Relaxed structures from a DFT study of Sb on Ga's site at the extrinsic stacking fault on (111) in GaAs (F-43m)

They can include metastable forms, forms that only their symmetry keeps from distorting, and reference structures, such as a clean host or a free molecule. Many lattices were held, and may come from another functional. Learned potentials proposed many of the starting structures, and made any amorphous part.

A periodic cell with the fault and a point defect at one site (84 As, 83 Ga and 1 Sb atoms), relaxed in r2SCAN:
168
Lattice="12.0318 -6.9465 0 0 13.8931 0 0 0 22.9622" pbc="T T T"
As 6.01 -3.466 2.419
As 10.016 -3.466 2.414
As 4.034 0.039 2.427
As 8.018 0.004 2.435
As 2.05 3.474 2.427
As 6.012 3.471 2.438
As 10.03 3.473 2.428
As 0.003 6.938 2.419
As 4.012 6.942 2.435
As 8.023 6.949 2.428
As 12.028 6.944 2.42
As 2.007 10.407 2.414
Ga 10.026 -1.153 3.243
Ga 2.033 -1.148 3.158
Ga 0.022 2.334 3.157
Ga 12.029 2.303 3.232
Ga 4.015 9.258 3.243
Ga 8.008 9.265 3.232
Ga 6.01 -1.158 3.254
Ga 8.02 2.324 3.251
Ga 2.002 5.784 3.254
Ga 6.023 5.783 3.251
Ga 10.021 5.785 3.251
Ga 4.035 2.33 3.374
As 11.869 -4.49 5.608
As 2.046 12.519 5.609
As 10.007 -1.167 5.704
As 6.028 -1.116 5.711
As 11.996 2.214 5.684
As 7.998 2.317 5.703
As 2.048 5.778 5.71
As 6.006 5.767 5.703
As 10.034 5.792 5.704
As 3.994 9.249 5.703
As 7.917 9.28 5.684
As 3.792 2.189 5.789
Ga 8.003 -2.309 6.533
Ga 9.974 1.134 6.532
Ga 5.919 1.24 6.477
Ga 4.034 4.506 6.478
Ga 12.011 4.505 6.491
Ga 8.021 4.63 6.514
Ga 2.003 8.084 6.533
Ga 5.97 8.069 6.532
Ga 9.909 8.148 6.489
Ga 4.095 -2.346 6.557
Ga 0.016 4.718 6.557
Sb 0.952 0.549 7.003
As 10.038 -5.767 8.977
As 4.032 -2.306 9.019
As 8.033 -2.304 9.002
As 6.062 1.166 8.967
As 10.047 1.164 9.001
As 0.02 4.642 9.019
As 8.039 4.64 8.988
As 4.041 4.664 8.968
As 2.023 8.107 9.002
As 6.033 8.116 9.001
As 0.026 11.574 8.978
As 2.092 1.205 9.238
Ga 8.037 -4.617 9.825
Ga 6.036 -1.135 9.826
Ga 10.037 -1.147 9.826
Ga 8.046 2.324 9.816
Ga 2.036 5.793 9.826
Ga 6.038 5.803 9.816
Ga 10.047 5.799 9.791
Ga 0.022 9.266 9.824
Ga 4.027 9.264 9.825
Ga 12.02 -4.606 9.891
Ga 4.16 2.4 9.853
Ga 2.023 12.709 9.892
As 8.028 -4.624 12.279
As 12.026 -4.615 12.326
As 10.035 -1.152 12.28
As 6.032 -1.149 12.279
As 4.036 2.329 12.3
As 8.034 2.325 12.272
As 2.022 5.796 12.278
As 6.032 5.793 12.272
As 10.041 5.796 12.255
As 0.012 9.262 12.279
As 4.022 9.264 12.28
As 2.017 12.72 12.327
Ga 6.024 -3.467 13.103
Ga 10.017 -3.458 13.126
Ga 0.002 0 13.11
Ga 4.03 0.005 13.109
Ga 8.035 0.013 13.103
Ga 2.021 3.486 13.108
Ga 6.041 3.486 13.12
Ga 10.039 3.482 13.094
Ga 0.01 6.948 13.102
Ga 4.03 6.95 13.103
Ga 8.036 6.951 13.094
Ga 2.016 10.401 13.126
As 6.024 -3.467 15.572
As 10.03 -3.464 15.588
As 0.007 0.003 15.576
As 4.021 0.007 15.575
As 8.031 0.009 15.572
As 2.017 3.478 15.575
As 6.033 3.482 15.583
As 10.039 3.48 15.565
As 0.01 6.949 15.571
As 4.024 6.95 15.572
As 8.034 6.953 15.566
As 2.016 10.417 15.588
Ga 8.026 -4.627 16.395
Ga 2.015 -1.154 16.392
Ga 6.027 -1.152 16.392
Ga 10.035 -1.147 16.397
Ga 0.009 2.321 16.392
Ga 4.025 2.323 16.394
Ga 8.038 2.323 16.395
Ga 2.017 5.794 16.392
Ga 6.031 5.799 16.395
Ga 10.034 5.792 16.393
Ga 0.006 9.263 16.395
Ga 4.025 9.263 16.398
As 8.026 -4.628 18.848
As 2.013 -1.152 18.845
As 6.022 -1.151 18.844
As 10.035 -1.151 18.849
As 0.008 2.319 18.845
As 4.02 2.321 18.847
As 8.032 2.321 18.847
As 2.015 5.791 18.844
As 6.026 5.796 18.847
As 10.033 5.792 18.846
As 0.005 9.265 18.848
As 4.02 9.266 18.85
Ga 10.034 -5.785 19.66
Ga 4.018 -2.31 19.662
Ga 8.027 -2.309 19.659
Ga 2.014 1.163 19.663
Ga 6.027 1.164 19.662
Ga 10.033 1.162 19.669
Ga 0.009 4.634 19.662
Ga 4.022 4.637 19.662
Ga 8.029 4.636 19.667
Ga 2.013 8.106 19.659
Ga 6.023 8.108 19.67
Ga 0.007 11.582 19.66
As 10.03 -5.785 22.114
As 4.011 -2.307 22.116
As 8.019 -2.308 22.112
As 2.014 1.163 22.118
As 6.024 1.164 22.116
As 10.03 1.16 22.123
As 0.007 4.628 22.115
As 4.02 4.636 22.115
As 8.024 4.633 22.121
As 2.011 8.099 22.112
As 6.02 8.107 22.123
As 0.004 11.58 22.114
Ga 6.014 -3.468 22.929
Ga 10.023 -3.466 22.922
Ga 0.006 0.004 22.925
Ga 4.022 0.01 22.938
Ga 8.024 0.004 22.942
Ga 2.019 3.479 22.938
Ga 6.019 3.475 22.948
Ga 10.031 3.478 22.936
Ga 0.004 6.942 22.928
Ga 4.015 6.947 22.942
Ga 8.027 6.948 22.936
Ga 2.009 10.413 22.922

A periodic cell with the fault and a point defect at one site (84 As, 83 Ga and 1 Sb atoms), relaxed in r2SCAN:
168
Lattice="12.0318 -6.9465 0 0 13.8931 0 0 0 22.9622" pbc="T T T"
As 6.016 -3.471 2.427
As 10.005 -3.458 2.389
As 4.018 -0.002 2.426
As 8.022 0.004 2.428
As 2.009 3.479 2.426
As 6.046 3.489 2.388
As 10.035 3.476 2.428
As 0.003 6.943 2.427
As 4.015 6.942 2.428
As 8.028 6.95 2.428
As 2.01 10.388 2.385
As 0 13.891 2.425
Ga 8.022 -4.628 3.244
Ga 12.005 -4.612 3.183
Ga 10.027 -1.155 3.243
Ga 4.046 2.335 3.182
Ga 8.029 2.319 3.244
Ga 6.024 5.791 3.244
Ga 0.004 9.258 3.244
Ga 4.015 9.258 3.243
Ga 2.009 12.696 3.179
Ga 6.023 -1.158 3.252
Ga 2.009 5.793 3.251
Ga 10.028 5.789 3.251
As 11.831 -4.506 5.612
As 4.224 2.441 5.61
As 2.011 12.483 5.605
As 6.016 -1.152 5.709
As 10.004 -1.133 5.701
As 8.059 2.329 5.701
As 12.029 2.28 5.702
As 2.011 5.786 5.709
As 6.049 5.813 5.701
As 10.038 5.794 5.708
As 4.025 9.226 5.701
As 7.993 9.276 5.702
Ga 8.022 -2.31 6.534
Ga 12.003 -2.258 6.537
Ga 6.082 1.164 6.536
Ga 10.03 1.158 6.536
Ga 8.033 4.636 6.533
Ga 12.008 4.574 6.534
Ga 4.05 4.688 6.537
Ga 2.012 8.102 6.534
Ga 6.023 8.104 6.536
Ga 9.97 8.111 6.536
Ga 4.046 11.521 6.534
Sb 2.012 1.153 6.57
As 10.029 -5.783 9.005
As 4.015 -2.315 9.004
As 8.026 -2.311 9.003
As 6.023 1.164 9.005
As 10.031 1.162 9.008
As 0.001 4.638 9.006
As 4.019 4.637 9.005
As 8.027 4.635 9.003
As 2.011 8.108 9.003
As 6.021 8.108 9.008
As 0.006 11.578 9.003
As 2.009 1.165 9.353
Ga 8.023 -4.625 9.829
Ga 6.021 -1.155 9.826
Ga 10.027 -1.152 9.83
Ga 8.029 2.321 9.829
Ga 2.01 5.794 9.827
Ga 6.024 5.795 9.83
Ga 10.031 5.791 9.825
Ga 0.005 9.263 9.829
Ga 4.015 9.262 9.829
Ga 11.992 -4.601 9.889
Ga 4.058 2.345 9.889
Ga 2.01 12.691 9.887
As 8.023 -4.623 12.282
As 12.007 -4.611 12.325
As 6.02 -1.154 12.278
As 10.026 -1.154 12.283
As 4.044 2.335 12.325
As 8.028 2.324 12.282
As 2.01 5.791 12.279
As 6.026 5.792 12.282
As 10.032 5.793 12.278
As 0.007 9.261 12.282
As 4.013 9.261 12.282
As 2.01 12.706 12.323
Ga 6.016 -3.472 13.101
Ga 10.01 -3.458 13.139
Ga 0.004 0.003 13.104
Ga 4.015 0.003 13.104
Ga 8.025 0.008 13.101
Ga 2.009 3.477 13.105
Ga 6.041 3.488 13.139
Ga 10.035 3.474 13.101
Ga 0 6.947 13.101
Ga 4.019 6.947 13.101
Ga 8.026 6.955 13.101
Ga 2.01 10.399 13.138
As 6.018 -3.471 15.57
As 10.021 -3.464 15.599
As 0.006 0.004 15.571
As 4.015 0.003 15.572
As 8.025 0.006 15.57
As 2.011 3.475 15.572
As 6.032 3.483 15.598
As 10.035 3.476 15.57
As 0.003 6.946 15.57
As 4.018 6.947 15.57
As 8.028 6.953 15.57
As 2.01 10.411 15.598
Ga 8.018 -4.628 16.399
Ga 2.011 -1.156 16.392
Ga 6.02 -1.154 16.385
Ga 10.028 -1.147 16.399
Ga 0.004 2.319 16.392
Ga 4.018 2.319 16.392
Ga 8.035 2.318 16.4
Ga 2.01 5.79 16.384
Ga 6.025 5.799 16.4
Ga 10.034 5.793 16.384
Ga 0.001 9.258 16.399
Ga 4.021 9.258 16.399
As 2.009 -1.156 18.846
As 6.017 -1.154 18.835
As 0.005 2.316 18.846
As 4.015 2.317 18.845
As 2.01 5.785 18.834
As 10.035 5.793 18.834
As 0.001 9.26 18.85
As 4.018 9.261 18.85
As 8.021 -4.631 18.85
As 10.03 -1.152 18.85
As 8.03 2.316 18.851
As 6.021 5.795 18.851
Ga 8.033 4.637 19.65
Ga 2.01 8.097 19.649
Ga 10.031 -5.788 19.657
Ga 4.016 -2.313 19.657
Ga 8.019 -2.31 19.65
Ga 2.011 1.16 19.663
Ga 6.021 1.158 19.657
Ga 10.031 1.159 19.672
Ga 0.006 4.633 19.657
Ga 4.015 4.633 19.656
Ga 6.02 8.106 19.672
Ga 0.004 11.579 19.657
As 10.03 -5.787 22.11
As 4.013 -2.316 22.111
As 8.01 -2.307 22.1
As 2.009 1.159 22.119
As 6.02 1.16 22.11
As 10.03 1.159 22.125
As 0.002 4.631 22.11
As 4.016 4.631 22.11
As 8.04 4.64 22.1
As 2.009 8.086 22.098
As 6.02 8.105 22.125
As 0.005 11.577 22.11
Ga 6.016 -3.47 22.933
Ga 10.013 -3.463 22.904
Ga 0.002 0 22.929
Ga 4.017 0 22.93
Ga 8.022 0.003 22.934
Ga 2.01 3.476 22.93
Ga 6.037 3.484 22.903
Ga 10.034 3.476 22.934
Ga 0.004 6.943 22.932
Ga 4.015 6.943 22.933
Ga 8.029 6.949 22.934
Ga 2.009 10.398 22.902

A periodic cell with the fault and a point defect at one site (84 As, 83 Ga and 1 Sb atoms), relaxed in r2SCAN:
168
Lattice="12.0318 -6.9465 0 0 13.8931 0 0 0 22.9622" pbc="T T T"
As 12.009 -6.909 2.423
As 10.032 -3.477 2.434
As 4.016 -0.004 2.418
As 8.021 0.001 2.425
As 1.963 3.473 2.425
As 6.027 3.48 2.412
As 10.032 3.48 2.417
As 0 6.942 2.432
As 4.009 6.938 2.417
As 8.025 6.949 2.433
As 2.004 10.407 2.412
As 6.014 10.418 2.426
Ga 8.024 -4.623 3.249
Ga 6.024 -1.163 3.249
Ga 10.022 -1.164 3.248
Ga 3.991 2.332 3.156
Ga 8.035 2.317 3.23
Ga 12.028 2.311 3.241
Ga 6.018 5.793 3.242
Ga 4.015 9.249 3.229
Ga 1.979 12.746 3.155
Ga 2.01 5.783 3.251
Ga 10.034 5.788 3.251
Ga 12.009 -4.617 3.37
As 4.181 2.452 5.607
As 1.968 12.521 5.606
As 8.043 -4.631 5.7
As 6.011 -1.157 5.703
As 10.037 -1.178 5.7
As 8.129 2.334 5.682
As 1.964 5.776 5.707
As 6.035 5.778 5.702
As 10.015 5.833 5.707
As 4.047 9.159 5.681
As 0.019 9.251 5.701
As 0.218 2.191 5.783
Ga 10.124 -5.704 6.472
Ga 12.008 -2.44 6.472
Ga 8.025 -2.317 6.512
Ga 10.076 1.124 6.53
Ga 6.141 1.199 6.49
Ga 8.042 4.638 6.53
Ga 2.009 8.082 6.53
Ga 6.069 8.079 6.53
Ga 4.034 11.449 6.489
Ga 11.95 4.603 6.554
Ga 3.995 4.714 6.554
Sb 3.067 0.544 7.005
As 8.005 -2.307 8.987
As 12.002 -2.28 8.963
As 6.006 1.178 8.978
As 10.01 1.171 8.999
As 3.992 4.641 9.016
As 8.01 4.643 8.999
As 12.012 4.642 9.016
As 1.989 8.107 8.999
As 5.995 8.111 8.999
As 9.981 8.113 8.963
As 3.986 11.574 8.976
As 1.919 1.207 9.235
Ga 11.881 -4.545 9.847
Ga 5.996 -1.149 9.79
Ga 10.006 -1.143 9.813
Ga 8.005 2.331 9.823
Ga 12.016 2.318 9.822
Ga 1.976 5.793 9.822
Ga 6.006 5.8 9.823
Ga 10.007 5.812 9.823
Ga 3.988 9.266 9.823
Ga 7.996 9.271 9.813
Ga 4.023 2.341 9.89
Ga 1.988 12.71 9.89
As 8.009 -4.621 12.27
As 12.009 -4.617 12.295
As 6.004 -1.151 12.254
As 10.012 -1.153 12.269
As 4.019 2.331 12.325
As 8.017 2.323 12.277
As 12.023 2.318 12.276
As 1.991 5.797 12.275
As 6.009 5.795 12.277
As 10.012 5.797 12.275
As 4.001 9.262 12.277
As 1.995 12.72 12.324
Ga 6.004 -3.465 13.093
Ga 10.003 -3.461 13.116
Ga 4.01 -0.001 13.109
Ga 8.008 0.004 13.092
Ga 12.014 0.003 13.1
Ga 1.991 3.487 13.104
Ga 6.027 3.489 13.123
Ga 10.021 3.479 13.1
Ga 4.002 6.948 13.1
Ga 8.009 6.959 13.1
Ga 12.013 6.953 13.103
Ga 1.996 10.402 13.124
As 12.024 -6.94 15.57
As 6.005 -3.467 15.564
As 10.012 -3.465 15.58
As 4.006 0.003 15.575
As 8.011 0.005 15.563
As 12.022 0.003 15.569
As 1.997 3.477 15.571
As 6.017 3.483 15.585
As 10.022 3.479 15.569
As 4.003 6.948 15.57
As 8.014 6.955 15.569
As 1.997 10.416 15.586
Ga 8.008 -4.624 16.391
Ga 12.021 -4.624 16.391
Ga 1.998 -1.154 16.389
Ga 6.011 -1.155 16.392
Ga 10.015 -1.148 16.391
Ga 4.006 2.321 16.389
Ga 8.02 2.319 16.393
Ga 12.021 2.315 16.396
Ga 1.997 5.793 16.389
Ga 6.011 5.799 16.397
Ga 10.019 5.796 16.388
Ga 4.007 9.263 16.393
As 8.011 -4.626 18.844
As 12.025 -4.627 18.843
As 2.001 -1.153 18.842
As 6.012 -1.155 18.844
As 10.018 -1.152 18.844
As 4.005 2.317 18.842
As 8.019 2.318 18.846
As 12.025 2.318 18.848
As 2 5.79 18.841
As 6.011 5.794 18.848
As 10.023 5.795 18.84
As 4.008 9.264 18.846
Ga 10.019 -5.783 19.659
Ga 4.006 -2.312 19.658
Ga 8.016 -2.312 19.664
Ga 12.024 -2.31 19.659
Ga 1.999 1.162 19.66
Ga 6.012 1.161 19.658
Ga 10.022 1.16 19.667
Ga 4.005 4.632 19.66
Ga 8.02 4.636 19.657
Ga 12.028 4.636 19.659
Ga 2 8.105 19.657
Ga 6.012 8.107 19.668
As 10.019 -5.784 22.112
As 4.008 -2.315 22.112
As 8.02 -2.315 22.118
As 12.024 -2.312 22.112
As 1.999 1.162 22.115
As 6.014 1.159 22.112
As 10.024 1.16 22.12
As 4.006 4.626 22.114
As 8.025 4.637 22.11
As 2.002 8.098 22.11
As 6.013 8.105 22.121
As 0.001 11.585 22.113
Ga 12.023 -6.937 22.934
Ga 6.014 -3.471 22.933
Ga 10.026 -3.472 22.945
Ga 4.006 0.003 22.923
Ga 8.018 0 22.933
Ga 12.029 0 22.938
Ga 1.993 3.477 22.936
Ga 6.022 3.478 22.92
Ga 10.031 3.478 22.927
Ga 4.008 6.94 22.927
Ga 8.021 6.949 22.94
Ga 2.003 10.412 22.919

A periodic cell with the fault and a point defect at one site (84 As, 83 Ga and 1 Sb atoms), relaxed in r2SCAN:
168
Lattice="12.0318 -6.9465 0 0 13.8931 0 0 0 22.9622" pbc="T T T"
Ga 8.033 -0.01 0.004
Ga 12.018 6.938 0.004
Ga 4.009 6.959 0.004
As 6.015 -3.472 2.435
As 10.027 -3.477 2.435
As 4.009 -0.003 2.438
As 2.003 3.472 2.438
As 6.016 3.472 2.438
As 10.023 3.47 2.435
As 0.001 6.943 2.435
As 8.018 6.943 2.435
As 2.004 10.42 2.435
As 8.027 -0.006 2.453
As 12.024 6.941 2.453
As 4.009 6.952 2.453
Ga -0.001 9.26 3.248
Ga 8.02 9.26 3.248
Ga 12.03 -4.633 3.258
Ga 6.015 -1.159 3.258
Ga 10.033 -1.164 3.258
Ga 4.01 2.314 3.252
Ga 8.02 2.313 3.258
Ga 2.005 5.787 3.258
Ga 6.015 5.787 3.258
Ga 10.018 5.783 3.258
Ga 4.01 9.268 3.258
Ga 2.004 12.733 3.258
As 6.015 -1.159 5.712
As 10.031 -1.162 5.708
As -0.001 2.313 5.712
As 4.01 2.313 5.706
As 8.019 2.313 5.712
As 2.005 5.786 5.712
As 6.014 5.785 5.712
As 10.021 5.784 5.708
As -0.001 9.26 5.7
As 4.01 9.265 5.708
As 8.02 9.26 5.7
As 2.005 12.734 5.712
Ga 4.01 -2.316 6.536
Ga 8.024 -2.319 6.525
Ga 2.007 1.157 6.535
Ga 6.013 1.157 6.536
Ga 10.028 1.154 6.525
Ga 0 4.628 6.535
Ga 4.01 4.626 6.536
Ga 8.02 4.628 6.536
Ga 12.028 4.627 6.524
Ga 2.006 8.106 6.524
Ga 6.015 8.105 6.525
Ga 10.022 8.1 6.524
As 4.01 -2.315 9.002
As 8.029 -2.321 8.99
As 2.009 1.158 9.004
As 6.01 1.158 9.005
As 10.033 1.15 8.99
As 0.001 4.627 9.001
As 4.01 4.623 9.005
As 8.018 4.627 9.002
As 12.023 4.625 8.99
As 2.006 8.112 8.989
As 6.014 8.111 8.99
As 10.017 8.096 8.989
Ga 12.021 -4.642 9.802
Ga 6.026 -1.163 9.803
Ga 10.029 -1.162 9.819
Ga 8.028 2.305 9.804
Ga 2.007 5.799 9.802
Ga 6.012 5.797 9.804
Ga 10.022 5.784 9.819
Ga -0.001 9.26 9.817
Ga 4.01 9.263 9.819
Ga 8.02 9.26 9.817
Ga 1.993 12.73 9.804
Ga 4.008 2.313 9.856
As 12.01 -4.646 12.248
As 2.004 5.812 12.249
As 6.035 -1.172 12.25
As 10.03 -1.162 12.273
As 4.008 2.314 12.323
As 8.041 2.303 12.25
As 6.016 5.81 12.251
As 10.022 5.784 12.274
As 0 9.261 12.268
As 4.01 9.265 12.273
As 8.021 9.26 12.268
As 1.985 12.722 12.251
Ga 4.01 -0.056 13.041
Ga 1.954 3.5 13.038
Ga 6.061 3.497 13.04
Ga 10.022 -3.477 13.096
Ga 8.025 -0.004 13.09
Ga 12.03 0.003 13.096
Ga 10.03 3.47 13.096
Ga 4.01 6.948 13.09
Ga 8.021 6.949 13.096
Ga 12.027 6.942 13.092
Ga 2.002 10.416 13.096
Ga 6.019 10.415 13.096
As 4.013 -0.298 15.468
As 1.732 3.629 15.46
As 6.275 3.618 15.466
As 9.985 -3.468 15.566
As 0.001 -0.001 15.564
As 8.022 -0.002 15.563
As 12.005 0.03 15.565
As 10.063 3.481 15.565
As 4.011 6.943 15.563
As 8.046 6.972 15.565
As 1.994 10.382 15.566
As 6.026 10.382 15.564
Sb 4.003 2.318 16.32
Ga 11.955 -4.639 16.395
Ga 6.06 -1.22 16.396
Ga 10.028 -1.16 16.386
Ga 8.095 2.306 16.397
Ga 12.03 2.316 16.396
Ga 10.027 5.788 16.387
Ga 1.973 5.856 16.395
Ga 6.047 5.851 16.396
Ga 4.011 9.26 16.386
Ga 8.017 9.26 16.396
Ga 1.965 12.674 16.396
As 12.026 -4.633 18.85
As 10.024 -1.159 18.845
As 2.001 5.79 18.849
As 10.029 5.788 18.845
As 4.011 9.256 18.845
As 6.018 -1.166 18.851
As 8.027 2.314 18.851
As 6.019 5.79 18.851
As 0 9.26 18.854
As 8.02 9.259 18.854
As 2.004 12.728 18.851
As 4.012 2.312 19.053
Ga 8.025 -2.321 19.673
Ga 12.027 -2.316 19.667
Ga 1.972 1.136 19.708
Ga 6.051 1.135 19.709
Ga 10.031 1.154 19.673
Ga 8.026 4.632 19.667
Ga 12.028 4.626 19.674
Ga 4.01 4.667 19.708
Ga 2.005 8.106 19.673
Ga 6.016 8.106 19.674
Ga 10.023 8.1 19.673
Ga 4.01 11.569 19.667
As 8.023 -2.318 22.128
As 12.03 -2.318 22.122
As 10.027 1.152 22.129
As 8.02 4.629 22.122
As 12.028 4.629 22.129
As 2.006 8.105 22.128
As 6.013 8.105 22.129
As 10.024 8.099 22.129
As 4.009 11.575 22.122
As 1.988 1.147 22.154
As 6.032 1.146 22.154
As 4.009 4.648 22.153
Ga 6.016 -3.473 22.942
Ga 10.027 -3.478 22.943
Ga 4.01 -0.005 22.946
Ga 2.002 3.473 22.946
Ga 6.017 3.473 22.945
Ga 10.024 3.469 22.943
Ga 0.002 6.944 22.942
Ga 8.017 6.944 22.943
Ga 2.003 10.42 22.943

A periodic cell with the fault and a point defect at one site (84 As, 83 Ga and 1 Sb atoms), relaxed in r2SCAN:
168
Lattice="12.0318 -6.9465 0 0 13.8931 0 0 0 22.9622" pbc="T T T"
Ga 6.017 -3.473 0.004
Ga 8.023 0 0.004
Ga 10.028 3.473 0.004
Ga 0.001 6.946 0.005
Ga 4.012 6.947 0.004
Ga 8.023 6.947 0.004
As 10.033 -3.476 2.444
As 0.008 0.004 2.424
As 4.005 0.004 2.423
As 2.007 3.466 2.424
As 6.012 3.47 2.443
As 2.007 10.426 2.443
As 6.021 -3.474 2.455
As 8.025 -0.002 2.455
As 10.024 3.473 2.455
As 0.002 6.95 2.455
As 4.011 6.95 2.455
As 8.02 6.944 2.455
Ga 8.029 -4.63 3.264
Ga 6.006 -1.151 3.252
Ga 10.03 -1.163 3.264
Ga 2.007 -1.147 3.258
Ga 0.012 2.311 3.258
Ga 4.003 2.31 3.258
Ga 8.017 2.316 3.264
Ga 2.007 5.776 3.253
Ga 6.015 5.783 3.264
Ga 10.039 5.796 3.252
Ga 0.005 9.267 3.263
Ga 4.009 9.267 3.263
As 8.026 -4.631 5.717
As 2.007 -1.156 5.715
As 6.014 -1.156 5.711
As 10.03 -1.161 5.717
As 0.003 2.315 5.716
As 4.011 2.314 5.715
As 8.019 2.315 5.717
As 2.007 5.784 5.711
As 6.016 5.785 5.717
As 10.032 5.791 5.711
As 0.003 9.265 5.716
As 4.01 9.265 5.716
Ga 10.032 -5.789 6.54
Ga 4.011 -2.312 6.539
Ga 8.019 -2.314 6.534
Ga 2.007 1.158 6.541
Ga 6.014 1.157 6.539
Ga 10.028 1.158 6.526
Ga 0.004 4.628 6.54
Ga 4.01 4.627 6.54
Ga 8.027 4.633 6.534
Ga 2.007 8.1 6.534
Ga 6.018 8.104 6.526
Ga 0.004 11.581 6.54
As 10.03 -5.789 9.01
As 4.01 -2.315 9.01
As 8.02 -2.316 9.004
As 2.006 1.157 9.013
As 6.015 1.157 9.01
As 10.027 1.156 8.992
As 0.001 4.628 9.01
As 4.011 4.628 9.01
As 8.024 4.631 9.004
As 2.006 8.101 9.004
As 6.017 8.103 8.992
As 0.003 11.578 9.01
Ga 2.006 -1.157 9.835
Ga 6.016 -1.159 9.826
Ga 10.026 -1.155 9.815
Ga 0.002 2.314 9.835
Ga 4.01 2.313 9.835
Ga 8.026 2.313 9.815
Ga 12.029 2.311 9.815
Ga 2.006 5.787 9.827
Ga 6.018 5.792 9.815
Ga 10.028 5.788 9.827
Ga 4.015 9.258 9.815
Ga 8.018 9.259 9.815
As 6.016 -1.159 12.281
As 10.025 -1.15 12.266
As 0 2.315 12.291
As 4.013 2.315 12.292
As 8.032 2.311 12.266
As 12.025 2.307 12.266
As 2.006 5.787 12.281
As 6.019 5.797 12.266
As 10.028 5.787 12.281
As 4.018 9.254 12.266
As 8.012 9.258 12.266
As 2.007 12.732 12.291
Ga 10.009 -3.465 13.069
Ga 4.015 -0.003 13.117
Ga 8.02 0 13.101
Ga 2.006 3.476 13.117
Ga 6.035 3.482 13.069
Ga 10.029 3.472 13.101
Ga 0 6.943 13.101
Ga 4.012 6.943 13.101
Ga 8.023 6.947 13.101
Ga 12.029 6.943 13.115
Ga 2.005 10.398 13.068
Ga 6.014 10.419 13.1
As 9.973 -3.443 15.528
As 6.071 3.503 15.527
As 2.006 10.355 15.527
As 0.004 0.001 15.593
As 4.009 0 15.594
As 8.017 0.008 15.574
As 12.028 -0.01 15.574
As 2.006 3.469 15.594
As 10.037 3.472 15.574
As 4.017 6.937 15.574
As 8.027 6.953 15.574
As 6.007 10.419 15.573
Ga 11.959 -4.589 16.36
Ga 6.018 -1.159 16.394
Ga 10.018 -1.149 16.395
Ga 8.035 2.319 16.395
Ga 12.03 2.301 16.394
Ga 4.085 2.357 16.361
Ga 2.007 5.788 16.394
Ga 6.027 5.796 16.395
Ga 10.029 5.788 16.393
Ga 4.015 9.248 16.394
Ga 8.009 9.265 16.394
Ga 2.006 12.649 16.359
Sb 2.007 1.157 18.51
As 11.791 -4.492 18.844
As 4.253 2.454 18.844
As 2.006 12.454 18.842
As 6.023 -1.162 18.855
As 10.007 -1.141 18.853
As 8.048 2.324 18.853
As 12.027 2.287 18.853
As 2.007 5.795 18.856
As 6.038 5.805 18.853
As 10.023 5.785 18.855
As 4.017 9.234 18.853
As 7.996 9.27 18.853
Ga 8.023 -2.317 19.69
Ga 12.015 -2.224 19.736
Ga 6.106 1.127 19.736
Ga 10.027 1.157 19.684
Ga 8.023 4.631 19.69
Ga 11.963 4.568 19.736
Ga 4.031 4.722 19.737
Ga 2.007 8.104 19.69
Ga 6.017 8.103 19.684
Ga 9.938 8.074 19.737
Ga 4.082 11.515 19.735
As 2.006 1.157 21.867
As 8.02 -2.314 22.141
As 10.028 1.158 22.139
As 8.025 4.633 22.141
As 2.006 8.101 22.141
As 6.017 8.104 22.139
As 4.017 -2.301 22.169
As 6.007 1.145 22.17
As 0.016 4.628 22.17
As 3.996 4.628 22.17
As 12.027 4.646 22.17
As 10.038 8.092 22.171
Ga 10.026 -3.473 22.949
Ga 0.101 0.058 22.919
Ga 3.912 0.057 22.918
Ga 2.006 3.358 22.919
Ga 6.019 3.474 22.947
Ga 2.007 10.418 22.948
